Relaxed structures: amorphous SiO2/HfO2 with an oxide layer of 75% Pa and 25% Zr

Each slab has the added oxide between SiO2 below and HfO2 above. Learned potentials melted, quenched and relaxed it. DFT then relaxed only its middle, for up to 12 steps.

A slab (Hf24O115Pa6Si24Zr2), relaxed in r2SCAN:
171
Lattice="10.5 0 0 0 10.5 0 0 0 29" pbc="T T F"
O 3.696 0.195 5.11
O 1.957 2.213 5.148
O 0.95 10.071 5.197
O 6.264 9.827 5.311
O 7.103 7.134 5.484
O 8.821 9.131 5.493
Si 2.177 0.62 5.571
O 6.562 4.452 5.578
O 9.173 5.46 5.574
O 1.336 4.87 5.664
O 0.394 7.495 5.825
O 3.919 3.954 5.923
Si 7.304 8.705 5.939
Si 5.102 0.3 5.967
Si 2.313 3.588 6.014
Si 7.601 5.665 6.021
Si 10.387 9.056 5.981
O 5.554 1.892 6.087
Si 0.138 5.901 6.175
Si 5.445 3.518 6.381
O 2.238 0.575 7.179
O 10.259 9.547 7.524
O 4.855 10.169 7.451
O 2.057 3.175 7.562
O 7.612 5.646 7.643
O 6.982 8.707 7.552
O 0.058 5.784 7.79
O 5.776 3.847 7.971
Si 1.889 1.726 8.246
Si 5.565 8.991 8.317
O 4.657 7.613 8.356
O 0.335 1.472 8.643
Si 6.919 4.729 8.775
Si 10.296 10.442 8.853
O 8.141 3.735 9.308
O 8.726 0.051 9.367
Si 0.136 6.184 9.399
O 2.802 1.428 9.511
O 1.277 7.311 9.596
O 5.607 9.187 9.909
O 6.257 5.411 10.01
Si 4.381 8.058 9.965
O 0.636 9.777 10.079
O 0.64 4.885 10.24
O 3.093 8.955 10.23
O 9.35 6.829 10.255
Si 1.578 8.565 10.589
Si 8.123 3.102 10.791
Si 8.321 0.134 10.948
Si 2.94 1.918 11.022
O 2.748 3.521 10.991
O 6.56 2.777 11.051
O 4.576 6.936 11.055
O 8.934 1.693 11.252
Si 5.923 6.112 11.405
O 4.407 1.448 11.466
Si 1.65 4.595 11.479
O 8.832 9.209 11.524
O 6.833 0.291 11.6
O 7.091 7.198 11.618
Si 8.657 7.577 11.555
Si 5.919 1.59 11.928
O 8.662 4.112 11.916
O 2.453 5.858 12.045
O 2.022 1.283 12.189
O 1.56 8.226 12.192
O 5.671 5.091 12.599
O 0.835 4.019 12.773
O 9.204 7.202 13.049
Si 2.433 7.12 13.096
O 5.821 2 13.506
Pa 9.418 3.066 13.633
O 3.904 7.58 13.563
O 4.015 10.194 13.665
O 8.69 1.098 14.119
Pa 2.944 1.253 14.143
O 3.405 3.564 14.145
Hf 5.434 4.027 14.234
O 7.252 8.688 14.184
O 1.733 6.507 14.444
Si 8.78 8.114 14.358
O 0.749 2.043 14.508
O 7.513 3.659 14.595
Hf 5.252 8.704 14.567
O 9.98 9.177 14.656
Zr 1.548 4.544 14.763
O 9.927 4.587 15.014
O 6.044 5.54 15.407
O 1.967 0.081 15.604
Pa 7.085 1.216 15.625
O 5.55 10.495 15.639
O 8.7 7.144 15.708
Pa 10.417 0.381 15.893
Zr 7.831 5.271 16.022
O 5.428 2.778 16.067
O 5.101 7.985 16.323
O 8.885 2.278 16.359
O 1.835 3.583 16.406
O 8.51 10.135 16.556
O 7.306 4.124 17.773
O 7.365 6.583 17.837
O 0.241 9.509 17.824
O 0.163 1.596 18.048
Pa 8.756 8.259 17.951
O 6.964 1.487 18.073
O 3.413 1.707 18.129
O 3.564 4.255 18.139
O 0.09 6.957 18.13
O 3.347 9.466 18.109
Pa 5.226 2.969 18.196
O 10.419 4.161 18.162
O 3.335 6.931 18.183
Hf 1.765 3.115 18.323
Hf 4.979 8.274 18.259
O 6.861 9.157 18.26
Hf 8.892 2.881 18.384
Hf 1.758 8.217 18.542
Hf 7.127 5.601 19.629
Hf 6.947 0.192 19.674
Hf 0.061 0.344 19.665
Hf 3.43 0.36 19.654
Hf 3.555 5.609 19.662
Hf 10.476 5.575 19.662
O 8.837 9.705 19.666
O 1.766 4.515 19.838
O 5.413 4.481 19.78
O 8.717 4.408 19.921
O 5.144 9.746 19.861
O 5.314 6.994 19.956
O 8.743 6.998 20.041
O 1.696 9.664 19.986
O 1.724 1.747 20.106
O 5.261 1.734 20.075
O 8.807 1.698 20.053
O 1.73 6.997 20.158
O 0.007 0.602 21.76
O 3.504 0.602 21.759
O 7.009 0.603 21.759
O 0.009 5.851 21.758
O 3.512 5.853 21.759
O 7.013 5.852 21.756
O 0.012 3.13 21.957
O 3.513 3.13 21.959
O 7.014 3.131 21.956
O 0.012 8.38 21.954
O 3.512 8.381 21.953
O 7.01 8.38 21.951
Hf 1.761 2.018 22.245
Hf 5.264 2.02 22.244
Hf 8.762 2.018 22.245
Hf 1.762 7.269 22.241
Hf 5.261 7.269 22.239
Hf 8.761 7.268 22.238
Hf 0.012 4.604 23.345
Hf 3.513 4.604 23.346
Hf 7.014 4.607 23.344
Hf 0.01 9.855 23.344
Hf 3.51 9.856 23.344
Hf 7.01 9.853 23.343
O 1.759 0.65 23.718
O 5.258 0.651 23.715
O 8.76 0.651 23.72
O 1.762 5.899 23.714
O 5.264 5.901 23.713
O 8.761 5.903 23.716
O 1.761 3.458 23.773
O 5.265 3.46 23.77
O 8.762 3.461 23.77
O 1.76 8.709 23.766
O 5.261 8.709 23.767
O 8.759 8.71 23.763

A slab (Hf24O115Pa6Si24Zr2), relaxed in r2SCAN:
171
Lattice="10.5 0 0 0 10.5 0 0 0 30" pbc="T T F"
O 8.274 3.358 5.384
O 6.327 1.685 5.465
O 5.627 4.313 5.7
O 10.084 5.055 5.793
O 4.597 10.316 5.825
O 1.891 0.118 5.924
Si 6.782 3.162 5.956
O 0.167 2.249 6.099
Si 9.652 3.538 6.24
O 1.067 7.062 6.246
O 9.786 10.264 6.225
O 9.02 7.674 6.266
O 7.184 9.766 6.328
Si 5.993 0.391 6.393
O 3.303 5.57 6.541
O 3.271 8.268 6.465
Si 3.222 9.884 6.546
Si 0.534 0.724 6.628
Si 10.114 6.482 6.604
Si 8.67 9.215 6.756
Si 4.653 4.762 6.965
Si 2.508 6.942 6.958
O 6.888 3.154 7.584
O 4.352 3.371 7.802
O 9.363 3.619 7.823
O 5.704 0.952 7.917
O 5.41 5.811 7.931
O 3.261 10.345 8.098
O 9.987 6.098 8.196
O 0.81 0.624 8.257
Si 5.638 2.513 8.39
O 8.748 9.251 8.378
O 2.224 7.022 8.55
Si 9.175 4.836 8.862
O 6.569 7.898 8.876
Si 2.168 0.381 9.147
O 7.698 5.417 9.126
Si 6.348 6.304 9.131
Si 7.671 8.961 9.534
O 3.057 1.507 9.901
O 5.912 2.593 9.937
Si 3.194 6.732 9.976
O 4.829 6.264 10.109
O 1.506 3.452 10.162
O 7.038 10.32 10.234
O 9.873 4.778 10.316
O 1.616 9.994 10.391
O 2.036 5.857 10.783
O 3.282 8.114 10.794
Si 0.873 4.734 10.92
Si 2.626 2.624 10.959
O 8.283 8.504 11.032
O 3.903 3.548 11.321
Si 5.401 2.941 11.401
Si 2.314 9.133 11.57
Si 7.367 9.706 11.75
O 6.506 4.009 11.912
O 1.96 2.082 12.347
O 5.973 9.015 12.274
O 5.278 1.651 12.367
O 0.647 4.341 12.495
O 1.184 8.36 12.451
O 3.227 9.976 12.628
O 7.625 0.236 13.006
Si 0.923 2.934 13.27
Si 6.575 4.596 13.408
O 10.076 2.04 13.535
Pa 5.096 10.395 13.532
O 5.197 5.409 13.668
O 7.891 5.441 13.733
Si 1.3 7.876 13.991
O 2.753 7.192 14.276
O 6.59 3.218 14.362
O 0.154 6.815 14.393
O 1.589 3.271 14.7
Pa 8.41 1.874 14.797
O 1.245 9.241 14.929
O 5.305 8.74 15.027
O 8.254 7.831 15.202
Pa 4.507 6.613 15.261
O 9.166 3.664 15.438
O 5.539 0.789 15.481
Pa 9.083 5.864 15.469
O 8.916 10.498 15.702
O 3.542 4.808 16.116
O 6.136 5.238 16.185
Si 8.597 8.992 16.261
Pa 5.358 3.329 16.358
Zr 1.744 3.804 16.571
O 3.262 10.233 16.616
Pa 1.258 10.227 16.75
O 7.215 2.284 16.848
O 0.464 5.452 16.835
O 10.069 8.602 16.923
Hf 5.194 9.676 16.861
O 0.579 1.891 16.952
O 3.518 2.452 17.011
O 4.044 7.696 17.003
O 7.281 9.011 17.252
O 8.593 6.35 17.652
Zr 0.147 7.047 18.378
O 5.402 0.788 18.504
O 1.655 8.737 18.498
O 9.029 0.713 18.692
O 5.466 3.363 18.666
O 1.916 0.802 18.784
O 8.966 3.278 18.817
O 1.852 3.428 18.757
O 2.061 6.19 18.757
O 5.449 6.169 18.797
O 5.365 8.72 18.785
Hf 7.323 1.962 18.923
Hf 7.196 7.406 18.89
Hf 0.14 2.015 19.076
Hf 3.657 1.993 19.061
Hf 3.748 7.249 19.056
O 9.053 8.203 19.212
O 10.486 5.768 20.022
Hf 5.494 4.716 20.251
Hf 1.914 4.779 20.275
O 7.367 5.803 20.255
Hf 1.868 9.835 20.315
Hf 9.023 9.84 20.321
Hf 5.473 10.002 20.33
O 7.203 0.551 20.412
Hf 8.922 4.56 20.351
O 3.715 0.545 20.499
O 0.192 0.59 20.559
O 3.727 5.768 20.556
O 7.144 3.25 20.693
O 3.692 3.278 20.661
O 3.587 8.503 20.684
O 7.072 8.524 20.716
O 0.224 3.312 20.77
O 0.311 8.585 20.84
O 1.94 4.429 22.41
O 5.442 4.433 22.411
O 8.933 4.434 22.412
O 1.94 9.678 22.405
O 5.441 9.682 22.407
O 8.932 9.682 22.406
O 1.943 1.903 22.601
O 5.445 1.905 22.606
O 8.943 1.906 22.604
O 1.943 7.152 22.603
O 5.443 7.154 22.607
O 8.941 7.155 22.604
Hf 0.193 3.018 22.892
Hf 3.693 3.018 22.892
Hf 7.193 3.023 22.895
Hf 0.193 8.266 22.888
Hf 3.695 8.267 22.889
Hf 7.192 8.272 22.892
Hf 1.943 0.431 23.988
Hf 5.444 0.432 23.992
Hf 8.942 0.433 23.99
Hf 1.943 5.681 23.993
Hf 5.444 5.682 23.996
Hf 8.941 5.683 23.995
O 0.194 1.578 24.417
O 3.692 1.577 24.418
O 7.194 1.58 24.419
O 0.192 4.388 24.363
O 3.693 4.387 24.366
O 7.19 4.389 24.374
O 0.194 6.829 24.418
O 3.692 6.829 24.42
O 7.194 6.831 24.421
O 0.19 9.637 24.358
O 3.692 9.636 24.36
O 7.191 9.638 24.368

A slab (Hf24O115Pa6Si24Zr2), relaxed in r2SCAN:
171
Lattice="10.5 0 0 0 10.5 0 0 0 30" pbc="T T F"
O 10.432 10.447 5.198
O 2.629 0.649 5.299
O 0.204 5.222 5.296
O 7.85 9.579 5.322
O 2.8 4.302 5.416
O 0.784 2.546 5.477
O 5.471 4.987 5.528
O 8.093 5.905 5.487
O 9.876 7.841 5.65
O 6.049 7.687 5.681
O 5.212 10.276 5.695
Si 1.084 0.961 5.78
Si 1.238 4.073 5.877
Si 9.383 9.387 5.891
O 4.524 2.376 6.011
Si 6.55 6.152 5.994
Si 9.622 6.257 5.997
Si 4.257 4.004 6.111
Si 6.425 9.243 6.079
Si 4.026 0.804 6.168
O 1.032 0.646 7.367
O 1.184 4.244 7.489
O 9.28 9.691 7.497
O 6.723 6.075 7.589
O 9.85 6.064 7.615
O 3.598 0.367 7.701
O 4.113 4.438 7.668
O 6.734 9.429 7.681
Si 8.024 10.09 8.445
Si 2.177 0.593 8.49
O 7.815 1.216 8.535
Si 0.467 5.274 8.509
O 5.628 2.714 8.815
O 1.447 6.614 8.971
Si 4.696 4.003 9.081
O 2.03 9.509 9.113
Si 6.633 6.214 9.183
O 8.094 3.562 9.335
Si 7.065 2.34 9.46
O 1.813 1.722 9.56
O 6.054 7.654 9.575
O 10.392 4.619 9.825
O 5.59 5.136 9.78
Si 1.623 8.057 9.787
O 8.068 6.035 9.939
O 3.441 3.67 9.991
O 7.958 9.436 9.984
Si 8.836 4.64 10.27
O 0.207 8.375 10.529
Si 2.779 2.382 10.674
Si 6.625 8.681 10.66
O 5.532 9.827 10.887
O 3.836 1.193 10.956
O 2.746 7.79 11.002
O 6.776 2.113 11.05
O 8.886 4.285 11.811
Si 4.588 0.135 11.894
O 2.144 2.94 12.028
O 6.78 7.875 12.059
Zr 10.21 9.008 12.297
Si 6.081 2.424 12.503
O 4.758 3.399 12.472
Si 2.876 8.221 12.566
O 0.548 0.361 12.686
O 3.563 9.682 12.684
O 5.508 0.939 12.99
O 9.066 7.613 13.059
Si 3.253 3.321 13.187
O 1.313 8.087 13.161
Si 7.522 7.311 13.415
O 7.14 2.902 13.591
Hf 8.731 4.148 13.731
O 3.535 7.317 13.729
O 8.983 10.211 13.847
O 2.709 4.665 13.872
O 7.393 5.749 13.86
Si 10.232 0.811 13.994
O 3.286 2.031 14.151
O 9.834 2.37 14.288
O 10.417 5.338 14.414
Zr 1.796 6.278 14.452
O 7.021 8.263 14.663
O 4.941 3.804 15.268
O 0.194 0.418 15.524
O 9.986 7.692 15.744
Pa 4.625 1.704 15.753
O 8.57 4.042 15.901
Pa 8.823 9.275 15.943
Pa 5.101 8.608 16.007
O 3.508 10.293 15.955
O 6.085 10.379 15.979
O 4.957 6.634 16.107
Pa 6.233 4.842 16.421
Hf 9.79 5.633 16.389
O 1.74 6.509 16.415
Hf 9.862 2.266 16.528
O 7.772 6.48 16.631
O 8.403 0.699 16.77
O 2.817 2.207 16.801
O 6.414 2.675 16.948
O 0.547 3.849 16.938
O 3.641 8.621 17.831
Pa 2.415 0.146 17.937
O 0.427 1.174 17.914
O 4.091 4.658 17.879
O 4.732 1.083 18.136
O 6.189 8.48 18.085
O 8.854 8.667 18.073
Hf 2.401 3.647 18.197
O 1.03 8.881 18.224
Hf 2.197 7.215 18.325
O 9.279 5.606 18.355
Pa 7.102 1.332 18.541
O 8.891 2.588 18.526
O 6.506 5.278 18.581
Hf 7.633 7.026 18.716
O 1.543 5.375 18.795
O 2.341 1.882 19.283
O 3.772 6.905 19.648
Hf 4.898 8.714 19.702
O 8.813 0.267 19.818
Hf 10.312 1.692 19.784
O 6.133 2.671 19.769
Hf 4.87 5.223 19.802
Hf 10.021 8.954 19.763
Hf 10.396 5.519 19.93
O 3.473 10.217 19.867
Hf 4.291 1.714 20.116
O 3.621 3.675 20.182
O 0.981 7.28 20.196
O 6.014 0.054 20.29
O 0.526 3.566 20.335
O 8.959 7.221 20.255
O 6.288 7.143 20.382
O 0.825 10.481 20.355
O 4.918 8.808 21.819
O 4.964 5.43 21.918
O 10.221 1.736 22
O 10.276 5.394 21.977
O 2.229 8.826 22.046
O 10.205 8.806 21.999
O 5.041 1.86 22.103
O 2.307 5.364 22.105
O 2.247 1.708 22.191
Hf 6.233 0.02 22.338
Hf 1.407 3.571 22.332
Hf 1.118 0.022 22.415
O 7.502 5.064 22.395
Hf 1.2 7.026 22.351
Hf 6.443 6.891 22.522
O 7.477 8.916 22.566
O 7.552 1.432 22.991
Hf 6.354 3.369 23.481
Hf 3.717 8.799 23.46
Hf 9.081 5.25 23.579
Hf 3.836 5.5 23.614
Hf 9.139 8.591 23.616
Hf 3.768 1.612 23.712
Hf 9.313 1.912 23.712
O 2.993 3.576 23.783
O 0.077 3.575 23.858
O 10.386 7.002 23.92
O 2.573 7.117 23.949
O 5.065 7.328 23.896
O 5.012 10.335 23.908
O 7.946 6.942 24.039
O 2.462 10.459 24.021
O 9.985 10.487 24.064
O 8.164 3.522 24.42
O 5.525 4.855 24.4
O 5.294 2.303 24.72

A slab (Hf24O115Pa6Si24Zr2), relaxed in r2SCAN:
171
Lattice="10.5 0 0 0 10.5 0 0 0 30" pbc="T T F"
O 8.019 7.15 5.429
O 6.321 9.27 5.534
O 5.318 6.712 5.681
O 4.869 4.063 5.822
O 8.17 0.663 5.884
Si 6.573 7.713 6.007
O 5.598 1.404 6.056
O 0.346 6.641 6.076
O 3.066 2.214 6.234
Si 6.651 0.181 6.321
O 2.818 5.676 6.327
Si 4.449 5.534 6.421
O 0.367 1.914 6.472
Si 9.285 6.987 6.467
Si 4.62 2.615 6.554
Si 9.27 1.555 6.749
O 8.524 3.012 6.653
O 1.88 10.378 6.799
Si 1.857 1.486 7.031
Si 1.638 6.504 7.078
O 9.398 8.479 7.12
O 8.886 5.684 7.35
O 2.342 7.92 7.398
O 6.735 7.722 7.627
Si 8.494 4.187 7.766
O 6.513 10.289 7.919
O 4.791 5.529 8.017
Si 1.972 9.331 8.033
O 9.37 0.597 8.072
O 4.869 2.918 8.155
Si 9.541 9.507 8.376
O 7.057 4.287 8.466
O 1.124 5.967 8.544
O 2.27 1.735 8.619
Si 6.81 8.898 8.737
O 9.59 3.572 8.794
Si 5.484 4.293 8.811
O 0.569 9.319 8.869
O 3.149 9.835 9.025
O 8.337 9.017 9.347
Si 2.85 0.764 9.827
O 5.869 9.042 10.031
Si 0.79 5.68 10.085
Si 9.829 3.917 10.353
O 5.242 4.346 10.384
O 9.651 5.574 10.386
O 0.979 4.061 10.464
O 4.743 6.895 10.527
O 4.177 1.266 10.616
O 1.657 0.593 10.942
O 1.535 6.656 11.115
Si 4.97 8.362 11.164
O 8.959 2.961 11.303
Si 5.25 5.623 11.345
O 6.425 2.271 11.736
O 3.69 8.999 11.83
O 6.764 5.901 11.929
Si 4.949 1.621 12.017
O 8.26 0.549 12.281
Si 7.942 2.152 12.287
O 8.428 8.213 12.332
O 4.078 5.398 12.449
Si 1.164 0.468 12.457
O 5.874 8.172 12.602
O 10.465 9.848 12.729
O 4.046 2.739 12.773
Si 7.222 7.208 12.819
Si 8.846 9.687 12.945
O 0.054 4.827 13.01
O 5.126 0.408 13.055
O 0.721 1.896 13.107
Pa 1.567 6.335 13.233
Si 3.998 4.147 13.528
O 2.273 10.414 13.531
O 8.13 2.77 13.805
Zr 4.18 9.32 13.86
O 2.466 4.388 14.015
O 2.75 7.644 14.093
O 7.543 6.671 14.319
O 5.289 4.442 14.438
O 8.295 9.637 14.485
Pa 0.219 3.446 14.558
O 0.631 5.852 15.183
O 5.145 7.939 15.198
O 9.939 1.274 15.306
Zr 7.045 4.639 15.395
Pa 1.289 0.103 15.579
O 0.282 8.631 15.711
O 3.425 10.168 15.75
O 6.109 10.447 15.728
Pa 7.845 1.28 15.786
O 1.597 2.555 15.952
O 9.113 4.033 16.133
O 6.599 2.867 16.186
Pa 7.178 8.381 16.154
O 3.491 4.88 16.613
O 6.326 5.958 16.659
Hf 4.35 6.621 16.654
Pa 0.354 6.958 16.945
O 2.491 7.483 17.159
O 8.146 10.052 17.273
Hf 4.743 10.49 17.341
O 1.25 10.489 17.535
O 8.606 7.22 17.573
O 5.768 8.645 17.598
O 8.714 1.891 17.71
Hf 2.456 3.567 17.666
O 0.755 4.901 17.792
O 3.587 1.768 18
Hf 9.721 3.521 18.324
O 6.075 0.975 18.529
O 4.386 6.73 18.675
O 0.943 2.532 18.77
O 3.557 9.755 18.751
O 0.618 7.85 18.924
Hf 8.13 0.547 19.189
Hf 2.721 7.993 19.175
O 8.524 4.902 19.348
Hf 1.786 0.688 19.358
O 3.492 3.976 19.403
Hf 8.037 7.034 19.599
Hf 4.74 2.213 19.749
O 10.22 0.249 19.841
O 8.33 9.043 19.796
O 5.868 3.968 19.931
O 8.935 2.461 20.059
Hf 4.508 5.536 20.246
O 1.853 9.375 20.409
Hf 10.449 8.9 20.588
O 3.074 1.51 20.683
O 6.371 6.509 20.669
O 6.493 1.752 20.823
Hf 7.628 3.715 20.783
O 2.896 6.695 20.758
O 9.585 6.998 20.818
O 0.981 0.008 22.424
O 4.491 0.009 22.425
O 7.986 0.011 22.424
O 0.986 5.257 22.429
O 4.481 5.259 22.431
O 7.991 5.261 22.431
O 0.99 2.537 22.612
O 4.484 2.537 22.617
O 7.987 2.536 22.617
O 0.987 7.783 22.622
O 4.486 7.785 22.619
O 7.984 7.785 22.62
Hf 2.736 1.419 22.903
Hf 6.236 1.42 22.905
Hf 9.738 1.417 22.904
Hf 2.736 6.666 22.914
Hf 6.235 6.669 22.911
Hf 9.735 6.667 22.914
Hf 0.988 4.001 24.01
Hf 4.485 4.002 24.012
Hf 7.989 4.002 24.01
Hf 0.986 9.252 24.009
Hf 4.487 9.254 24.008
Hf 7.986 9.256 24.009
O 2.733 0.043 24.371
O 6.238 0.048 24.38
O 9.735 0.047 24.379
O 2.736 2.849 24.437
O 6.236 2.855 24.433
O 9.739 2.852 24.431
O 2.732 5.293 24.388
O 6.236 5.295 24.382
O 9.74 5.295 24.388
O 2.738 8.103 24.44
O 6.234 8.106 24.437
O 9.734 8.105 24.437

A slab (Hf24O115Pa6Si24Zr2), relaxed in r2SCAN:
171
Lattice="10.5 0 0 0 10.5 0 0 0 30" pbc="T T F"
O 5.676 0.878 5.275
O 5.989 3.707 5.407
O 4.788 8.552 5.491
O 7.83 5.786 5.683
O 5.156 6.067 6.038
O -0.001 6.681 6.13
Si 5.198 10.013 6.094
Si 5.959 2.256 6.158
Si 6.423 5.077 6.184
O 2.629 6.923 6.17
Si 4.192 7.309 6.397
O 1.403 4.589 6.547
Si 8.938 6.659 6.538
O 8.448 8.192 6.531
O 2.158 2.069 6.552
O 8.978 0.225 6.766
O 7.445 2.252 6.781
O 3.774 10.405 6.764
Si 1.363 6.176 6.87
O 10.113 2.678 7.073
O 6.44 9.789 7.116
Si 1.163 3.161 7.234
Si 3.377 1.341 7.348
O 4.737 2.256 7.258
Si 8.029 9.513 7.324
Si 8.837 1.728 7.378
O 6.666 4.734 7.778
O 8.926 6.031 8.048
O 4.245 7.67 7.995
O 1.363 6.406 8.498
O 6.693 7.176 8.619
Si 7.486 5.762 8.732
O 2.813 1.052 8.845
O 1.645 3.34 8.789
O 8.263 9.516 8.934
O 8.643 1.626 8.986
Si 5.213 7.354 9.235
Si 7.933 0.378 9.793
Si 1.983 2.071 9.789
O 6.299 0.466 9.957
Si 1.301 6.315 10.093
O 7.597 5.173 10.214
O 4.785 6.123 10.178
O 0.758 1.158 10.317
O 5.54 8.568 10.28
O 2.425 5.263 10.52
O 10.443 5.618 10.7
O 1.685 7.77 10.736
Si 5.189 10.051 10.832
O 3.527 9.799 10.876
O 2.749 2.746 11.065
O 8.79 0.446 11.179
Si 10.135 1.313 11.486
O 9.858 2.917 11.493
Si 2.583 4.23 11.736
Si 2.764 8.584 11.668
Si 10.169 4.471 11.844
Si 7.272 4.911 11.784
Si 4.693 6.163 11.821
O 6.475 3.524 12.002
O 5.422 0.25 12.263
O 6.244 6.081 12.338
O 3.846 7.484 12.252
O 3.941 4.82 12.416
O 8.751 4.941 12.522
O 1.169 4.339 12.613
O 0.265 0.734 12.871
O 1.979 9.22 12.93
Pa 5.582 2.091 13.373
O 7.677 1.901 13.744
O 3.419 2.53 13.745
Si 1.018 10.158 13.823
O 10.47 9.212 14.636
O 10.478 2.792 14.809
O 5.485 0.67 14.925
O 1.833 0.432 15.013
Pa 1.991 2.852 15.204
O 2.63 4.878 15.236
O 6.204 3.467 15.34
O 8.827 5.012 15.278
Pa 8.399 2.853 15.393
O 0.674 7.065 16.149
Si 10.439 8.552 16.111
O 3.601 1.754 16.53
O 4.636 6.515 16.531
O 7.624 1.171 16.56
O 8.946 8.325 16.671
Pa 5.628 0.921 16.947
Zr 5.985 5.025 16.881
Pa 9.428 5.842 17.027
Pa 2.72 5.897 17.013
Hf 2.282 0.313 17.112
O 0.878 4.571 17.219
O 0.838 9.358 17.207
O 1.031 1.911 17.256
O 7.876 3.901 17.335
O 4.272 4.155 17.39
O 4.1 9.799 17.355
O 7.467 6.511 17.477
Zr 7.862 8.348 18.694
O 9.86 7.207 18.811
O 2.554 7.622 18.829
O 6.246 10.121 18.838
O 5.951 2.277 18.865
Hf 0.662 3.138 18.883
O 9.361 2.143 18.965
O 5.892 7.656 19.031
O 9.555 4.665 19.122
O 6.066 4.859 19.093
O 2.673 5.022 19.081
O 2.323 10.236 19.132
O 2.615 2.457 19.165
O 9.414 9.749 19.193
Hf 4.295 8.819 19.256
Hf 7.799 3.477 19.406
Hf 0.737 8.811 19.391
Hf 4.279 3.568 19.456
O 7.906 7.263 20.439
Hf 6.095 0.823 20.59
Hf 9.409 0.78 20.578
Hf 9.667 6.051 20.631
Hf 6.048 6.276 20.596
Hf 2.501 1.064 20.679
O 0.685 2 20.656
Hf 2.52 6.237 20.661
O 7.706 2.057 20.837
O 4.241 7.336 20.804
O 0.813 7.372 20.839
O 4.365 2.04 20.871
O 4.328 10.012 20.909
O 7.804 4.794 21.045
O 0.832 4.822 21.058
O 4.323 4.811 21.072
O 0.742 10.023 21.071
O 7.708 10.065 21.123
O 2.534 0.687 22.724
O 6.034 0.691 22.725
O 9.527 0.692 22.726
O 2.535 5.937 22.724
O 6.033 5.94 22.723
O 9.527 5.941 22.724
O 2.539 3.411 22.916
O 6.039 3.414 22.921
O 9.539 3.415 22.921
O 2.54 8.662 22.917
O 6.04 8.664 22.922
O 9.538 8.666 22.921
Hf 0.789 4.528 23.208
Hf 4.289 4.529 23.208
Hf 7.787 4.531 23.211
Hf 0.789 9.778 23.209
Hf 4.29 9.778 23.209
Hf 7.788 9.781 23.213
Hf 2.539 1.942 24.308
Hf 6.039 1.943 24.311
Hf 9.538 1.945 24.31
Hf 2.539 7.191 24.306
Hf 6.039 7.191 24.31
Hf 9.538 7.194 24.309
O 0.786 0.649 24.678
O 4.289 0.648 24.681
O 7.784 0.652 24.685
O 0.791 3.09 24.734
O 4.287 3.09 24.735
O 7.79 3.093 24.736
O 0.786 5.899 24.676
O 4.288 5.897 24.68
O 7.784 5.901 24.683
O 0.791 8.339 24.734
O 4.288 8.339 24.735
O 7.79 8.342 24.737
